Relaxed structures from a DFT study of these cases:
- MoCl5 adsorbed on amorphous SiO2 with 4.1 F per nm²
- the reaction F* + MoCl5 → Cl* + MoFCl4 on amorphous SiO2 with 4.1 F per nm²
- the reaction MoCl5 → MoCl4* + Cl* (opening one of the surface's Si-O bonds) on amorphous SiO2 with 4.1 F per nm²
- the reaction MoCl5 → MoCl4* + Cl* on amorphous SiO2 with 4.1 F per nm²

They can include metastable forms and reference structures, such as a clean host or a free molecule. Learned potentials proposed many of the starting structures, and made any amorphous part.

A slab (Cl5F6H6MoO54Si29, net moment 1 μB), relaxed in r2SCAN+rVV10 with the first 34 atoms held:
101
Lattice="12.0481 0 0 -0.1842 12.0409 0 0 0 30" pbc="T T F"
H 6.495 8.504 6
H 1.397 2.37 6.221
H 5.891 4.253 6.189
H 11.44 11.547 6.236
O 0.269 11.59 6.618
O 0.771 2.226 6.933
O 8.161 3.645 7.092
H 10.634 4.226 7.212
Si 6.606 3.958 7.436
Si 6.571 8.685 7.449
Si 0.771 0.764 7.654
O 7.192 10.182 7.744
H 2.94 4.14 7.884
Si 9.444 3.98 8.027
O 5.941 2.668 8.148
O 7.549 7.546 8.092
O 5.076 8.57 8.086
O 2.237 0.405 8.21
O 6.488 5.182 8.481
O 9.145 0.083 8.704
O 11.695 0.874 8.784
O 9.067 5.368 8.81
O 3.884 10.753 8.875
O 9.703 2.679 8.951
Si 7.654 6.183 8.968
Si 7.948 10.878 9
Si 3.326 0.06 9.346
Si 10.2 1.178 9.301
Si 4.285 9.267 9.312
O 8.806 9.659 9.647
O 2.968 8.441 9.835
O 6.863 11.426 10.101
O 5.329 9.28 10.562
O 2.308 11.819 10.685
Si 3.008 4.295 9.331
O 2.984 5.888 9.488
O 4.469 1.166 9.66
Si 5.358 2.518 9.663
O 4.382 3.752 9.987
O 1.802 3.571 10.139
O 7.303 6.455 10.518
Si 2.843 7.031 10.589
O 6.533 2.624 10.791
O 10.347 1.092 10.901
Si 9.181 9.471 11.221
O 1.405 6.828 11.317
O 11.734 3.277 11.547
O 10.665 10.003 11.49
O 4.127 7.043 11.59
O 9.052 3.18 11.747
Si 1.304 3.31 11.661
O 9 7.955 11.74
Si 7.105 11.491 11.709
Si 10.462 2.362 11.909
Si 4.967 8.405 11.927
Si 7.62 2.44 11.974
Si 7.651 7.081 11.958
Si 1.998 0.291 12.132
O 7.962 0.866 12.05
O 8.153 10.348 12.1
O 1.957 1.922 12.214
O 0.312 11.813 12.328
O 6.406 7.967 12.519
O 1.704 4.582 12.612
O 5.855 11.357 12.735
Si 1.179 6.115 12.761
Si 11.429 10.59 12.783
O 3.987 9.277 12.869
O 7.952 5.917 13.032
O 0.275 9.342 13.293
O 2.73 11.619 13.263
O 10.727 1.817 13.395
O 11.711 6.102 13.362
O 7.135 2.799 13.483
O 1.929 7.156 13.781
O 10.39 11.229 13.872
Si 3.348 10.288 13.963
Cl 4.71 4.852 14.078
Si 10.293 0.685 14.45
Si 1.139 8.481 14.363
Si 5.896 11.377 14.377
F 9.266 4.24 14.503
Si 8.562 5.653 14.485
O 8.766 1.014 14.846
Si 7.412 1.895 14.812
O 6.211 0.83 14.944
Si 11.276 6.522 14.886
O 9.679 6.743 14.888
O 2.263 9.506 14.888
F 7.102 10.492 14.862
O 4.531 10.767 14.941
O 0.022 7.854 15.368
F 7.452 5.653 15.584
F 11.174 0.843 15.74
Cl 4.896 7.496 15.688
Cl 2.399 3.841 15.854
F 11.62 5.348 15.87
F 7.363 2.847 16.055
Mo 3.998 5.444 16.162
Cl 2.387 6.61 17.269
Cl 5.312 4.589 17.669

A slab (Cl5F6H6MoO54Si29, net moment 1 μB), relaxed in r2SCAN+rVV10 with the first 34 atoms held:
101
Lattice="12.0481 0 0 -0.1842 12.0409 0 0 0 30" pbc="T T F"
H 6.495 8.504 6
H 1.397 2.37 6.221
H 5.891 4.253 6.189
H 11.44 11.547 6.236
O 0.269 11.59 6.618
O 0.771 2.226 6.933
O 8.161 3.645 7.092
H 10.634 4.226 7.212
Si 6.606 3.958 7.436
Si 6.571 8.685 7.449
Si 0.771 0.764 7.654
O 7.192 10.182 7.744
H 2.94 4.14 7.884
Si 9.444 3.98 8.027
O 5.941 2.668 8.148
O 7.549 7.546 8.092
O 5.076 8.57 8.086
O 2.237 0.405 8.21
O 6.488 5.182 8.481
O 9.145 0.083 8.704
O 11.695 0.874 8.784
O 9.067 5.368 8.81
O 3.884 10.753 8.875
O 9.703 2.679 8.951
Si 7.654 6.183 8.968
Si 7.948 10.878 9
Si 3.326 0.06 9.346
Si 10.2 1.178 9.301
Si 4.285 9.267 9.312
O 8.806 9.659 9.647
O 2.968 8.441 9.835
O 6.863 11.426 10.101
O 5.329 9.28 10.562
O 2.308 11.819 10.685
Si 3.014 4.296 9.33
O 3.01 5.891 9.466
O 4.47 1.165 9.659
Si 5.36 2.515 9.662
O 4.385 3.749 9.99
O 1.807 3.589 10.149
O 7.302 6.458 10.517
Si 2.851 7.024 10.575
O 6.538 2.621 10.785
O 10.351 1.097 10.902
Si 9.183 9.477 11.222
O 1.409 6.794 11.288
O 10.663 10.015 11.498
O 11.74 3.281 11.553
O 4.132 7.038 11.581
O 9.052 3.181 11.75
Si 1.31 3.311 11.669
O 9.005 7.959 11.736
Si 7.103 11.492 11.71
Si 10.464 2.366 11.911
Si 4.969 8.401 11.925
Si 7.619 2.441 11.975
Si 7.657 7.085 11.953
Si 2.003 0.286 12.136
O 7.961 0.866 12.054
O 8.148 10.347 12.099
O 1.962 1.919 12.214
O 0.318 11.809 12.348
O 6.407 7.958 12.522
O 1.717 4.575 12.634
Si 1.189 6.114 12.749
O 5.852 11.355 12.733
Si 11.414 10.601 12.802
O 3.994 9.263 12.877
O 7.969 5.917 13.02
O 11.72 6.096 13.349
O 0.231 9.344 13.336
O 2.744 11.612 13.258
O 10.726 1.828 13.399
O 7.118 2.809 13.475
O 1.931 7.182 13.737
O 10.367 11.25 13.874
Si 3.355 10.281 13.967
Cl 4.715 5.034 14.124
Si 1.138 8.478 14.365
Si 5.899 11.378 14.377
Si 10.277 0.706 14.459
F 9.253 4.234 14.511
Si 8.573 5.656 14.475
Si 7.387 1.914 14.813
O 6.203 0.833 14.936
O 8.754 1.052 14.856
Si 11.294 6.498 14.879
O 9.699 6.733 14.889
O 2.261 9.507 14.885
F 7.116 10.506 14.857
O 4.539 10.757 14.944
O 0.061 7.806 15.388
F 7.442 5.684 15.556
F 11.158 0.854 15.749
F 11.624 5.296 15.836
F 7.316 2.882 16.044
Cl 4.852 7.541 16.055
Mo 4.396 5.289 16.341
Cl 3.805 3.058 16.4
Cl 2.341 5.827 17.017
Cl 5.793 5.079 18.041

A slab (Cl5F6H6MoO54Si29, net moment 1 μB), relaxed in r2SCAN+rVV10 with the first 34 atoms held:
101
Lattice="12.0481 0 0 -0.1842 12.0409 0 0 0 30" pbc="T T F"
H 6.495 8.504 6
H 1.397 2.37 6.221
H 5.891 4.253 6.189
H 11.44 11.547 6.236
O 0.269 11.59 6.618
O 0.771 2.226 6.933
O 8.161 3.645 7.092
H 10.634 4.226 7.212
Si 6.606 3.958 7.436
Si 6.571 8.685 7.449
Si 0.771 0.764 7.654
O 7.192 10.182 7.744
H 2.94 4.14 7.884
Si 9.444 3.98 8.027
O 5.941 2.668 8.148
O 7.549 7.546 8.092
O 5.076 8.57 8.086
O 2.237 0.405 8.21
O 6.488 5.182 8.481
O 9.145 0.083 8.704
O 11.695 0.874 8.784
O 9.067 5.368 8.81
O 3.884 10.753 8.875
O 9.703 2.679 8.951
Si 7.654 6.183 8.968
Si 7.948 10.878 9
Si 3.326 0.06 9.346
Si 10.2 1.178 9.301
Si 4.285 9.267 9.312
O 8.806 9.659 9.647
O 2.968 8.441 9.835
O 6.863 11.426 10.101
O 5.329 9.28 10.562
O 2.308 11.819 10.685
Si 3.013 4.297 9.327
O 3.029 5.893 9.456
O 4.473 1.16 9.659
Si 5.359 2.514 9.66
O 4.378 3.741 9.991
O 1.797 3.599 10.14
O 7.316 6.453 10.522
Si 2.851 7.02 10.568
O 6.542 2.623 10.775
O 10.349 1.105 10.904
Si 9.182 9.484 11.222
O 1.398 6.783 11.254
O 10.66 10.03 11.499
O 11.74 3.285 11.562
O 4.124 7.036 11.586
Si 1.31 3.318 11.664
O 9.01 7.968 11.739
Si 7.1 11.499 11.709
O 9.047 3.187 11.76
Si 10.461 2.373 11.918
Si 4.971 8.395 11.921
Si 7.612 2.449 11.973
Si 7.67 7.082 11.959
Si 2 0.29 12.133
O 7.956 0.874 12.055
O 8.142 10.35 12.099
O 1.967 1.922 12.194
O 0.314 11.82 12.358
O 6.406 7.945 12.52
O 1.729 4.585 12.617
Si 1.186 6.119 12.725
O 5.846 11.367 12.731
Si 11.395 10.623 12.809
O 4.006 9.262 12.88
O 8.007 5.933 13.038
O 11.721 6.089 13.341
O 2.742 11.613 13.255
O 10.715 1.841 13.412
O 0.197 9.369 13.371
O 7.079 2.824 13.461
O 1.92 7.22 13.679
O 10.332 11.272 13.863
Si 3.355 10.281 13.96
Si 1.13 8.484 14.357
Si 5.886 11.399 14.374
Si 10.239 0.72 14.462
Si 8.549 5.662 14.519
F 9.173 4.213 14.58
O 8.713 1.077 14.841
Si 7.348 1.94 14.807
O 6.161 0.857 14.931
Si 11.327 6.464 14.884
O 2.267 9.5 14.879
F 7.114 10.546 14.862
O 4.537 10.754 14.943
O 9.732 6.67 14.956
Cl 1.821 2.559 15.437
O 0.086 7.778 15.392
F 7.376 5.768 15.543
F 11.087 0.836 15.776
F 11.739 5.25 15.808
Cl 3.167 5.308 15.909
F 7.262 2.893 16.046
Mo 2.121 3.833 17.312
Cl 0.175 2.923 18.051
Cl 3.713 2.857 18.441
Cl 1.526 5.68 18.51

A slab (Cl5F6H6MoO54Si29, net moment 1 μB), relaxed in r2SCAN+rVV10 with the first 34 atoms held:
101
Lattice="12.0481 0 0 -0.1842 12.0409 0 0 0 30" pbc="T T F"
H 6.495 8.504 6
H 1.397 2.37 6.221
H 5.891 4.253 6.189
H 11.44 11.547 6.236
O 0.269 11.59 6.618
O 0.771 2.226 6.933
O 8.161 3.645 7.092
H 10.634 4.226 7.212
Si 6.606 3.958 7.436
Si 6.571 8.685 7.449
Si 0.771 0.764 7.654
O 7.192 10.182 7.744
H 2.94 4.14 7.884
Si 9.444 3.98 8.027
O 5.941 2.668 8.148
O 7.549 7.546 8.092
O 5.076 8.57 8.086
O 2.237 0.405 8.21
O 6.488 5.182 8.481
O 9.145 0.083 8.704
O 11.695 0.874 8.784
O 9.067 5.368 8.81
O 3.884 10.753 8.875
O 9.703 2.679 8.951
Si 7.654 6.183 8.968
Si 7.948 10.878 9
Si 3.326 0.06 9.346
Si 10.2 1.178 9.301
Si 4.285 9.267 9.312
O 8.806 9.659 9.647
O 2.968 8.441 9.835
O 6.863 11.426 10.101
O 5.329 9.28 10.562
O 2.308 11.819 10.685
Si 2.932 4.284 9.34
O 2.957 5.88 9.482
Si 5.316 2.531 9.629
O 4.474 1.155 9.656
O 4.3 3.719 9.991
O 1.705 3.577 10.151
O 7.388 6.441 10.547
O 6.561 2.703 10.639
Si 2.869 7.023 10.594
O 10.281 1.079 10.914
Si 9.29 9.543 11.198
O 1.474 6.768 11.381
O 10.848 9.898 11.402
O 4.185 7.032 11.557
O 11.721 3.137 11.742
Si 1.293 3.244 11.697
Si 7.177 11.57 11.699
O 9.015 3.235 11.755
O 9.032 8.058 11.753
Si 7.524 2.593 11.911
Si 5.009 8.4 11.913
Si 10.355 2.309 11.971
Si 7.724 7.133 11.963
O 8.397 10.585 12.045
O 7.792 1.017 12.131
Si 2.044 0.246 12.162
O 2.005 1.87 12.189
O 0.367 11.729 12.429
O 6.456 7.999 12.491
O 1.77 4.489 12.64
Si 11.71 10.309 12.706
O 5.96 11.246 12.716
Si 1.302 6.032 12.824
O 4.056 9.243 12.894
O 0.752 9.145 12.985
O 6.807 3.191 13.234
O 8.085 6.099 13.156
O 2.842 11.606 13.259
O 11.843 6.052 13.45
O 10.313 1.723 13.486
O 2.144 7.005 13.835
Si 3.484 10.295 13.978
Si 1.404 8.396 14.289
Cl 10.524 10.5 14.344
Si 5.955 11.566 14.321
O 5.989 1.091 14.617
Si 6.773 2.49 14.695
Si 8.35 6.4 14.72
Si 9.851 2.333 14.897
F 10.247 3.859 14.884
O 2.439 9.465 14.906
O 4.688 10.792 14.93
Si 11.441 6.562 14.952
O 9.864 6.805 15.03
F 7.29 11.043 14.963
O 8.285 2.207 15.196
F 7.439 7.579 15.209
Cl 1.302 2.363 15.269
O 0.202 7.938 15.273
F 7.953 5.128 15.543
F 5.988 3.391 15.697
F 11.889 5.524 16.042
O 10.632 1.592 16.119
Cl 1.266 11.648 16.902
Mo 0.142 1.416 17.063
Cl 0.939 3.02 18.391
Cl 11.071 0.461 18.831

A slab (Cl5F6H6MoO54Si29, net moment 1 μB), relaxed in r2SCAN+rVV10 with the first 34 atoms held:
101
Lattice="12.0481 0 0 -0.1842 12.0409 0 0 0 30" pbc="T T F"
H 6.495 8.504 6
H 1.397 2.37 6.221
H 5.891 4.253 6.189
H 11.44 11.547 6.236
O 0.269 11.59 6.618
O 0.771 2.226 6.933
O 8.161 3.645 7.092
H 10.634 4.226 7.212
Si 6.606 3.958 7.436
Si 6.571 8.685 7.449
Si 0.771 0.764 7.654
O 7.192 10.182 7.744
H 2.94 4.14 7.884
Si 9.444 3.98 8.027
O 5.941 2.668 8.148
O 7.549 7.546 8.092
O 5.076 8.57 8.086
O 2.237 0.405 8.21
O 6.488 5.182 8.481
O 9.145 0.083 8.704
O 11.695 0.874 8.784
O 9.067 5.368 8.81
O 3.884 10.753 8.875
O 9.703 2.679 8.951
Si 7.654 6.183 8.968
Si 7.948 10.878 9
Si 3.326 0.06 9.346
Si 10.2 1.178 9.301
Si 4.285 9.267 9.312
O 8.806 9.659 9.647
O 2.968 8.441 9.835
O 6.863 11.426 10.101
O 5.329 9.28 10.562
O 2.308 11.819 10.685
Si 2.932 4.284 9.339
O 2.956 5.88 9.483
Si 5.316 2.531 9.629
O 4.474 1.155 9.656
O 4.3 3.72 9.991
O 1.705 3.576 10.15
O 7.387 6.441 10.546
O 6.56 2.702 10.641
Si 2.868 7.023 10.595
O 10.281 1.079 10.914
Si 9.29 9.542 11.198
O 1.473 6.769 11.381
O 10.847 9.898 11.402
O 4.184 7.032 11.558
O 11.721 3.138 11.741
Si 1.293 3.244 11.696
Si 7.177 11.569 11.699
O 9.015 3.234 11.756
O 9.032 8.057 11.752
Si 7.524 2.592 11.913
Si 5.008 8.4 11.913
Si 10.356 2.308 11.972
Si 7.723 7.133 11.963
O 8.395 10.583 12.046
O 7.793 1.016 12.131
Si 2.043 0.247 12.162
O 2.005 1.871 12.187
O 0.367 11.729 12.429
O 6.455 7.999 12.491
O 1.771 4.49 12.637
Si 11.71 10.309 12.707
O 5.959 11.247 12.717
Si 1.302 6.033 12.823
O 4.055 9.243 12.893
O 0.752 9.145 12.985
O 6.809 3.188 13.237
O 8.083 6.098 13.156
O 2.841 11.607 13.259
O 10.316 1.722 13.486
O 11.844 6.051 13.451
O 2.144 7.005 13.835
Si 3.483 10.296 13.978
Si 1.403 8.397 14.289
Cl 10.524 10.502 14.345
Si 5.957 11.563 14.322
O 5.996 1.087 14.623
Si 6.778 2.487 14.698
Si 8.348 6.4 14.719
Si 9.855 2.339 14.895
F 10.246 3.867 14.871
O 2.438 9.466 14.906
O 4.687 10.793 14.93
Si 11.439 6.563 14.951
O 9.862 6.809 15.027
F 7.29 11.033 14.962
O 8.291 2.207 15.198
F 7.435 7.576 15.211
Cl 1.303 2.389 15.254
O 0.202 7.938 15.273
F 7.955 5.127 15.544
F 5.992 3.388 15.7
F 11.883 5.526 16.044
O 10.642 1.609 16.121
Cl 1.279 11.673 16.883
Mo 0.159 1.441 17.057
Cl 0.973 3.041 18.379
Cl 11.099 0.487 18.832

A slab (Cl5F6H6MoO54Si29, net moment 1 μB), relaxed in r2SCAN+rVV10 with the first 34 atoms held:
101
Lattice="12.0481 0 0 -0.1842 12.0409 0 0 0 30" pbc="T T F"
H 6.495 8.504 6
H 1.397 2.37 6.221
H 5.891 4.253 6.189
H 11.44 11.547 6.236
O 0.269 11.59 6.618
O 0.771 2.226 6.933
O 8.161 3.645 7.092
H 10.634 4.226 7.212
Si 6.606 3.958 7.436
Si 6.571 8.685 7.449
Si 0.771 0.764 7.654
O 7.192 10.182 7.744
H 2.94 4.14 7.884
Si 9.444 3.98 8.027
O 5.941 2.668 8.148
O 7.549 7.546 8.092
O 5.076 8.57 8.086
O 2.237 0.405 8.21
O 6.488 5.182 8.481
O 9.145 0.083 8.704
O 11.695 0.874 8.784
O 9.067 5.368 8.81
O 3.884 10.753 8.875
O 9.703 2.679 8.951
Si 7.654 6.183 8.968
Si 7.948 10.878 9.001
Si 3.326 0.06 9.347
Si 10.2 1.178 9.301
Si 4.285 9.267 9.312
O 8.806 9.659 9.647
O 2.968 8.441 9.835
O 6.863 11.426 10.101
O 5.329 9.28 10.562
O 2.308 11.819 10.685
Si 2.981 4.286 9.342
O 2.871 5.871 9.55
O 4.461 1.177 9.661
Si 5.35 2.529 9.662
O 4.379 3.774 9.972
O 1.807 3.508 10.147
O 7.333 6.413 10.541
Si 2.828 7.045 10.628
O 6.522 2.639 10.79
O 10.354 1.064 10.894
Si 9.211 9.483 11.217
O 1.431 6.929 11.448
O 11.716 3.277 11.545
O 10.701 9.978 11.537
O 4.151 7.025 11.578
O 9.056 3.157 11.722
Si 1.284 3.288 11.669
O 9.021 7.963 11.706
Si 7.115 11.493 11.708
Si 10.458 2.335 11.9
Si 4.982 8.396 11.905
Si 7.611 2.457 11.975
Si 7.674 7.101 11.955
O 7.939 0.879 12.059
O 8.186 10.368 12.089
Si 2.021 0.251 12.158
O 1.878 1.877 12.232
O 6.421 7.99 12.488
O 0.426 11.606 12.496
O 1.689 4.586 12.599
O 5.875 11.33 12.737
Si 1.073 6.094 12.796
O 4.002 9.248 12.846
Si 11.388 10.499 12.908
O 11.528 5.9 13.107
O 7.974 6.082 13.177
O 2.89 11.681 13.227
O 10.78 1.723 13.347
O 7.144 2.86 13.475
O -0.01 9.176 13.585
Si 3.414 10.307 13.914
O 10.319 11.209 13.911
O 1.599 7.053 14.01
F 9.975 4.045 14.124
Si 10.264 0.679 14.449
Si 10.82 5.337 14.442
Si 5.931 11.401 14.379
Si 1.071 8.495 14.58
Si 8.197 6.481 14.733
O 8.756 1.085 14.823
Si 7.388 1.949 14.805
O 2.277 9.543 14.752
O 6.187 0.876 14.9
F 7.187 10.608 14.883
O 4.596 10.712 14.932
F 7.766 7.957 15.016
O 9.772 6.368 15.081
O 11.965 4.885 15.502
Cl 2.309 3.139 15.558
F 7.348 5.541 15.643
F 11.142 0.86 15.74
F 7.361 2.877 16.059
Cl 0.232 8.197 16.386
Mo 0.856 4.286 16.965
Cl 2.561 5.486 17.758
Cl 0.505 2.407 18.112
Cl 11.43 5.387 18.366

A slab (ClF5H6O54Si29), relaxed in r2SCAN+rVV10 with the first 34 atoms held:
95
Lattice="12.0481 0 0 -0.1842 12.0409 0 0 0 30" pbc="T T F"
H 6.495 8.504 6
H 1.397 2.37 6.221
H 5.891 4.253 6.189
H 11.44 11.547 6.235
O 0.269 11.591 6.618
O 0.771 2.226 6.933
O 8.161 3.645 7.092
H 10.633 4.226 7.212
Si 6.606 3.958 7.436
Si 6.571 8.685 7.449
Si 0.771 0.764 7.654
O 7.192 10.182 7.744
H 2.94 4.14 7.884
Si 9.444 3.98 8.027
O 5.941 2.668 8.148
O 7.549 7.546 8.092
O 5.076 8.57 8.086
O 2.237 0.405 8.21
O 6.488 5.182 8.481
O 9.145 0.083 8.704
O 11.695 0.874 8.784
O 9.067 5.368 8.81
O 3.884 10.753 8.875
O 9.703 2.679 8.951
Si 7.654 6.183 8.968
Si 7.948 10.878 9.001
Si 3.326 0.06 9.346
Si 10.2 1.178 9.301
Si 4.285 9.267 9.312
O 8.806 9.659 9.647
O 2.968 8.441 9.835
O 6.863 11.426 10.101
O 5.329 9.28 10.562
O 2.308 11.819 10.685
Si 3.013 4.297 9.33
O 3.011 5.893 9.467
O 4.47 1.164 9.659
Si 5.359 2.515 9.661
O 4.383 3.748 9.988
O 1.805 3.591 10.148
O 7.308 6.456 10.519
Si 2.848 7.024 10.577
O 6.536 2.622 10.784
O 10.347 1.099 10.902
Si 9.183 9.479 11.222
O 1.404 6.794 11.285
O 10.663 10.02 11.497
O 11.737 3.282 11.551
O 4.128 7.037 11.587
Si 1.306 3.314 11.668
O 9.007 7.963 11.737
Si 7.103 11.496 11.709
O 9.046 3.185 11.754
Si 10.458 2.37 11.91
Si 4.972 8.398 11.922
Si 7.613 2.445 11.978
Si 7.665 7.081 11.957
Si 2 0.289 12.134
O 7.958 0.87 12.054
O 8.146 10.348 12.098
O 1.962 1.922 12.212
O 0.313 11.818 12.344
O 6.407 7.951 12.521
O 1.713 4.577 12.634
Si 1.179 6.116 12.747
O 5.85 11.36 12.732
Si 11.409 10.612 12.8
O 4 9.261 12.878
O 7.989 5.924 13.028
O 11.71 6.101 13.348
O 0.231 9.362 13.342
O 2.738 11.61 13.257
O 10.72 1.835 13.4
O 7.1 2.811 13.475
O 1.923 7.186 13.73
O 10.352 11.262 13.864
Si 3.355 10.28 13.962
Si 1.132 8.481 14.361
Si 5.898 11.382 14.375
Si 10.282 0.716 14.471
Si 8.538 5.67 14.511
F 9.186 4.232 14.575
O 8.749 1.055 14.846
Si 7.382 1.921 14.816
O 6.196 0.837 14.936
Si 11.298 6.489 14.888
O 9.702 6.707 14.931
O 2.271 9.495 14.884
F 7.116 10.512 14.855
O 4.54 10.752 14.941
O 0.058 7.809 15.386
F 7.365 5.76 15.535
F 11.688 5.293 15.83
Cl 11.428 0.904 16.124
F 7.307 2.872 16.054
